Relaxed point defects in ZrP (Fm-3m)

Each is one defect in a periodic cell, named by the atoms that it adds and removes. Nearby atoms may have rearranged, and its site needn't be the most stable one. Unless it was free, the lattice is the bulk crystal's, which may come from another functional.

One interstitial H atom (HP16Zr16), relaxed in r2SCAN+rVV10 with the lattice free:
33
Lattice="-5.2908 5.2908 5.2908 -5.2908 -5.2908 5.2908 5.2908 -5.2908 5.2908" pbc="T T T"
P -0.006 -0.016 2.606
Zr -0.027 -2.657 2.658
Zr -2.755 2.733 5.196
Zr -0.002 -5.286 5.296
Zr 2.635 -2.657 5.271
Zr -2.656 -2.632 5.296
P -0.006 -2.636 5.323
P -2.677 0.032 5.275
Zr -0.027 0.005 5.271
P -2.594 -5.224 5.357
Zr -0.027 -7.923 7.924
Zr -2.656 -5.286 7.949
P -0.006 -5.259 7.945
Zr 2.635 -5.311 7.924
Zr -5.293 -2.657 7.924
P 2.696 -2.719 7.863
P -2.629 -2.636 7.945
P -5.345 -0.016 7.945
Zr -2.681 0.005 7.924
P -0.089 0.066 7.863
P -2.677 2.655 7.897
Zr 0.072 -2.558 8.024
H 1.304 -1.326 9.255
Zr 0.072 -0.094 10.487
P -0.006 -7.975 10.565
P -2.677 -5.307 10.614
Zr -0.027 -5.311 10.587
Zr -2.681 -2.657 10.587
P -0.089 -2.719 10.648
P -5.345 -2.636 10.565
P -2.629 -0.016 10.565
P -2.677 -2.684 13.236
Zr -2.755 -5.385 13.315
